Relaxed point defects in Mg2AgGaSe4 (Pmn21)

Each is one defect in a periodic cell, named by the atoms that it adds and removes. Nearby atoms may have rearranged, and its site needn't be the most stable one. Unless it was free, the lattice is the bulk crystal's, which may come from another functional.

Ga in place of one Mg atom (Ag6Ga7Mg11Se24, charge -1), relaxed in r2SCAN:
48
Lattice="0 7.1126 -6.8223 8.461 0 -6.8223 -8.461 -7.1126 -6.8223" pbc="T T T"
Se -0.023 -1.361 -18.137
Se 2.241 2.184 -17.518
Ag -0.148 1.049 -16.962
Se 2.083 -1.729 -14.788
Se -1.947 -2.342 -14.465
Se 4.354 1.283 -14.506
Se 6.44 4.694 -14.482
Se -0.006 -6.122 -14.415
Se -0.149 1.159 -14.303
Mg 2.109 2.267 -13.796
Mg -2.064 -4.82 -13.694
Ga 0.041 -1.171 -13.723
Ag -4.217 -1.035 -13.714
Mg -2.285 2.341 -13.613
Se 0.096 -1.425 -11.298
Se -2.291 -4.795 -11.114
Se 2.245 2.282 -11.148
Se -4.125 -1.081 -11.032
Se -2.267 2.3 -11.042
Se 6.217 2.354 -11.04
Se 4.251 -1.11 -10.908
Se 4.226 6.056 -10.937
Mg -6.299 -2.29 -10.409
Mg -2.06 -2.374 -10.285
Ag -0.009 1.056 -10.283
Ga 4.219 1.228 -10.274
Mg 2.135 4.71 -10.273
Ga -4.276 -5.843 -10.205
Mg 2.169 -2.437 -10.18
Mg 6.348 4.796 -10.214
Ga -4.191 1.154 -10.085
Se 4.227 1.348 -7.86
Se -4.43 -5.672 -7.817
Se -1.944 -2.369 -7.698
Se 1.985 4.75 -7.695
Se 2.04 -2.336 -7.611
Se 0.05 1.01 -7.597
Ga -0.043 5.839 -6.907
Ga 0.027 -1.29 -6.829
Ag 4.276 -1.088 -6.769
Mg -2.002 2.307 -6.768
Mg 2.114 2.328 -6.842
Ga -6.588 -4.3 -6.665
Ag -4.113 -1.215 -6.699
Se 0 -1.37 -4.419
Se 2.203 2.33 -4.279
Mg -2.11 -2.396 -3.396
Ag -0.041 1.092 -3.38

Ga in place of one Mg atom (Ag12Ga13Mg23Se48, charge +1), relaxed in r2SCAN:
96
Lattice="8.461 7.1126 -6.8223 -8.461 7.1126 -6.8223 0 14.2252 6.8223" pbc="T T T"
Se 0.014 12.889 -11.233
Mg -2.138 11.907 -10.239
Mg 2.131 11.875 -10.216
Ag -0.052 15.349 -10.206
Se 4.206 15.581 -7.88
Se -4.349 8.472 -7.783
Se 4.248 8.453 -7.825
Se -4.244 15.544 -7.829
Se -1.981 11.877 -7.667
Se 1.981 18.977 -7.68
Se -0.03 8.159 -7.556
Se 1.989 11.865 -7.649
Se 0.003 15.271 -7.568
Se -2.001 18.985 -7.644
Se -0.009 22.383 -7.558
Mg 2.097 9.428 -6.821
Ga -6.357 9.457 -6.82
Mg -2.115 9.466 -6.81
Mg 6.364 9.465 -6.81
Ga 0.008 12.968 -6.83
Ag -4.2 13.099 -6.795
Ag 4.212 13.122 -6.815
Mg -2.108 16.546 -6.825
Mg 2.092 16.558 -6.802
Ga -0.006 20.076 -6.839
Ga 0.065 27.17 -6.811
Se 0.003 5.769 -4.408
Se -6.248 9.434 -4.365
Se 0 12.882 -4.42
Se 0.004 19.991 -4.425
Se -2.252 16.58 -4.25
Se 6.207 16.573 -4.269
Se -4.232 6.05 -4.165
Se -2.245 9.47 -4.248
Se 2.224 9.465 -4.246
Se 6.197 9.467 -4.247
Se 4.222 13.189 -4.162
Se -6.234 16.562 -4.243
Se 2.231 16.569 -4.234
Se 4.229 20.289 -4.152
Se -2.274 23.684 -4.212
Se 2.226 23.676 -4.241
Se 4.212 6.067 -4.142
Se -4.23 13.182 -4.149
Se -4.239 20.306 -4.127
Ga -4.204 8.337 -3.461
Ga -4.296 22.61 -3.461
Mg -2.126 4.774 -3.42
Mg 2.129 4.762 -3.427
Ag -0.016 8.238 -3.4
Ga 4.203 8.372 -3.422
Mg -6.328 11.912 -3.426
Mg -2.127 11.913 -3.394
Mg 2.132 11.901 -3.405
Mg 6.302 11.898 -3.39
Ag -0.024 15.349 -3.396
Ga -4.238 15.49 -3.42
Ga 4.226 15.486 -3.42
Mg -6.339 18.996 -3.427
Mg -2.121 19.011 -3.414
Mg 2.13 19.008 -3.411
Mg 6.33 19.002 -3.418
Ag -0.019 22.448 -3.392
Ga 4.216 22.585 -3.42
Se -4.229 15.551 -1.008
Se 4.246 15.58 -1.002
Se 2.003 4.666 -0.779
Se -2.002 4.769 -0.837
Se -1.981 11.862 -0.826
Se 1.994 11.881 -0.825
Se -6.446 18.969 -0.842
Se -1.988 18.992 -0.835
Se 1.985 18.999 -0.834
Se 6.507 19.046 -0.828
Se 0.116 1.102 -0.727
Se 0.025 8.106 -0.747
Se -0.01 15.264 -0.742
Ga -0.041 5.832 0.036
Mg -2.095 9.417 -0.023
Mg 2.101 9.446 0.006
Ga 0 12.968 -0.005
Ag -4.233 13.085 0.015
Ag 4.228 13.113 0.029
Mg -6.358 16.528 0.005
Mg -2.105 16.551 -0.003
Mg 2.095 16.553 -0.036
Mg 6.368 16.582 0.014
Ga -0.002 20.081 -0.005
Ag -4.221 20.181 0.011
Ag 4.219 20.212 0.02
Se -0.017 5.765 2.431
Se -0.003 12.89 2.413
Se 2.197 16.573 2.548
Se -2.258 16.569 2.577
Ag -0.03 8.251 3.434
Ag -0.033 15.355 3.405

One Ag vacancy (Ag11Ga12Mg24Se48, charge -1), relaxed in r2SCAN:
95
Lattice="8.461 7.1126 -6.8223 -8.461 7.1126 -6.8223 0 14.2252 6.8223" pbc="T T T"
Se 0 13.032 -11.202
Mg -2.08 11.947 -10.25
Mg 2.08 11.943 -10.25
Se -4.233 8.456 -7.819
Se 4.235 8.456 -7.818
Se -4.23 15.565 -7.831
Se 4.23 15.565 -7.832
Se -1.979 11.871 -7.664
Se 1.982 11.87 -7.663
Se 0.001 15.234 -7.714
Se -1.989 18.97 -7.655
Se 1.993 18.968 -7.654
Se 0.002 8.145 -7.559
Se 0.002 22.374 -7.556
Ga 0.002 13.019 -6.857
Mg -2.042 16.496 -6.868
Mg 2.043 16.494 -6.865
Mg -2.095 9.45 -6.818
Mg 2.101 9.45 -6.813
Ag -4.219 13.091 -6.813
Ag 4.221 13.091 -6.814
Ga 0.002 20.06 -6.843
Ga 0.002 27.206 -6.753
Mg -6.364 9.426 -6.746
Mg 6.368 9.425 -6.745
Se 0.001 5.748 -4.413
Se 0.002 12.883 -4.427
Se 0.002 19.999 -4.42
Se -2.252 16.564 -4.271
Se 2.234 16.558 -4.268
Se -6.281 9.39 -4.193
Se 2.225 9.445 -4.24
Se 6.273 9.391 -4.194
Se -2.236 9.452 -4.244
Se -6.225 16.576 -4.24
Se 6.208 16.579 -4.244
Se -2.25 23.709 -4.245
Se 2.231 23.703 -4.238
Se -4.228 6.066 -4.14
Se 4.225 6.066 -4.14
Se -4.239 13.169 -4.147
Se 4.237 13.166 -4.148
Se -4.227 20.299 -4.145
Se 4.225 20.301 -4.144
Mg -2.14 4.779 -3.394
Mg 2.14 4.775 -3.396
Ag -0.017 8.224 -3.384
Ga -4.265 8.392 -3.441
Ga 4.257 8.391 -3.44
Mg -6.325 11.819 -3.425
Mg 6.327 11.82 -3.425
Mg -2.124 11.89 -3.427
Mg 2.126 11.884 -3.428
Ag -0.019 15.341 -3.409
Ga -4.235 15.472 -3.429
Ga 4.217 15.47 -3.431
Mg -6.329 19.012 -3.396
Mg -2.128 18.994 -3.424
Mg 2.13 18.99 -3.424
Mg 6.33 19.014 -3.397
Ag -0.022 22.474 -3.395
Ga -4.231 22.607 -3.412
Ga 4.216 22.609 -3.411
Se -4.232 15.564 -1.009
Se 4.231 15.562 -1.011
Se -1.986 4.743 -0.818
Se 1.988 4.744 -0.818
Se -1.988 11.87 -0.842
Se 1.992 11.869 -0.841
Se -6.483 18.991 -0.825
Se -1.988 18.985 -0.844
Se 1.993 18.984 -0.842
Se 6.487 18.992 -0.826
Se 0.001 1.044 -0.741
Se 0 8.143 -0.723
Se 0.002 15.262 -0.745
Ga 0.001 5.836 0.01
Mg -2.108 9.431 -0.003
Mg 2.109 9.43 0.001
Ga 0.002 12.957 -0.016
Ag -4.237 13.091 0.017
Ag 4.238 13.09 0.017
Mg -6.361 16.562 0.007
Mg -2.099 16.552 -0.005
Mg 2.103 16.551 -0.001
Mg 6.364 16.562 0.001
Ga 0.002 20.071 -0.007
Ag -4.237 20.209 0.027
Ag 4.24 20.209 0.027
Se 0.001 5.757 2.423
Se 0.001 12.88 2.4
Se -2.251 16.573 2.568
Se 2.233 16.565 2.574
Ag -0.018 8.228 3.428
Ag -0.023 15.347 3.443

Mg in place of one Ga atom (Ag12Ga11Mg25Se48, charge -1), relaxed in r2SCAN:
96
Lattice="8.461 7.1126 -6.8223 -8.461 7.1126 -6.8223 0 14.2252 6.8223" pbc="T T T"
Se 0.006 12.878 -11.239
Mg -2.134 11.905 -10.232
Mg 2.144 11.9 -10.232
Ag -0.016 15.355 -10.223
Se -4.209 8.408 -7.833
Se 4.217 8.408 -7.833
Se -4.231 15.569 -7.829
Se 4.238 15.567 -7.829
Se -1.98 11.879 -7.66
Se 1.994 11.878 -7.659
Se 0.006 8.152 -7.557
Se 0.006 15.262 -7.561
Se -1.994 18.981 -7.623
Se 2.005 18.98 -7.622
Se 0.006 22.375 -7.548
Mg -2.101 9.442 -6.832
Mg 2.112 9.443 -6.826
Mg -6.325 9.465 -6.841
Mg 6.337 9.463 -6.846
Ga 0.007 12.957 -6.837
Ag -4.241 13.085 -6.812
Ag 4.257 13.082 -6.812
Mg -2.1 16.541 -6.821
Mg 2.111 16.541 -6.816
Ga 0.005 20.068 -6.832
Ga 0.008 27.207 -6.831
Se 0.005 5.766 -4.407
Se 0.005 12.874 -4.419
Se 0.005 19.998 -4.409
Se -2.256 9.467 -4.264
Se 2.245 9.459 -4.257
Se 6.214 9.462 -4.252
Se -6.226 16.576 -4.254
Se 6.214 16.583 -4.259
Se -4.232 6.074 -4.167
Se 4.239 6.074 -4.168
Se -6.224 9.455 -4.247
Se -2.251 16.568 -4.244
Se 2.24 16.561 -4.239
Se -2.252 23.693 -4.247
Se 2.239 23.684 -4.24
Se -4.239 13.175 -4.146
Se 4.244 13.176 -4.145
Se -4.227 20.287 -4.143
Se 4.232 20.287 -4.144
Mg -2.144 4.768 -3.393
Mg 2.154 4.764 -3.393
Ag -0.021 8.25 -3.377
Ga -4.241 8.373 -3.424
Ga 4.234 8.373 -3.423
Mg -6.352 11.891 -3.384
Mg -2.134 11.896 -3.414
Mg 2.144 11.891 -3.415
Mg 6.361 11.896 -3.384
Ag -0.017 15.343 -3.401
Ga -4.25 15.475 -3.432
Ga 4.241 15.475 -3.429
Mg -6.328 19 -3.413
Mg -2.124 19.005 -3.415
Mg 2.133 19 -3.415
Mg 6.336 19.005 -3.412
Ag -0.02 22.466 -3.39
Ga -4.238 22.592 -3.419
Ga 4.229 22.592 -3.419
Se -4.238 15.58 -1.014
Se 4.246 15.579 -1.012
Se -2.064 4.71 -0.884
Se 2.08 4.71 -0.883
Se 0.005 8.295 -0.757
Se -2.002 11.926 -0.84
Se 2.013 11.925 -0.839
Se -6.475 18.983 -0.838
Se -1.973 18.982 -0.842
Se 1.985 18.981 -0.841
Se 6.489 18.986 -0.838
Se 0.006 1.053 -0.725
Se 0.006 15.278 -0.746
Mg 0.008 5.88 -0.017
Mg -2.076 9.477 -0.027
Mg 2.086 9.477 -0.023
Ga 0.005 12.974 -0.019
Ag -4.237 13.121 0.027
Ag 4.245 13.121 0.028
Mg -6.364 16.555 0.008
Mg -2.098 16.551 -0.013
Mg 2.109 16.551 -0.006
Mg 6.375 16.555 0.002
Ga 0.006 20.077 0.01
Ag -4.225 20.185 0.009
Ag 4.234 20.184 0.009
Se 0.005 12.883 2.4
Se 0.005 5.747 2.512
Se -2.249 16.561 2.554
Se 2.237 16.554 2.562
Ag -0.019 8.216 3.42
Ag -0.02 15.352 3.444
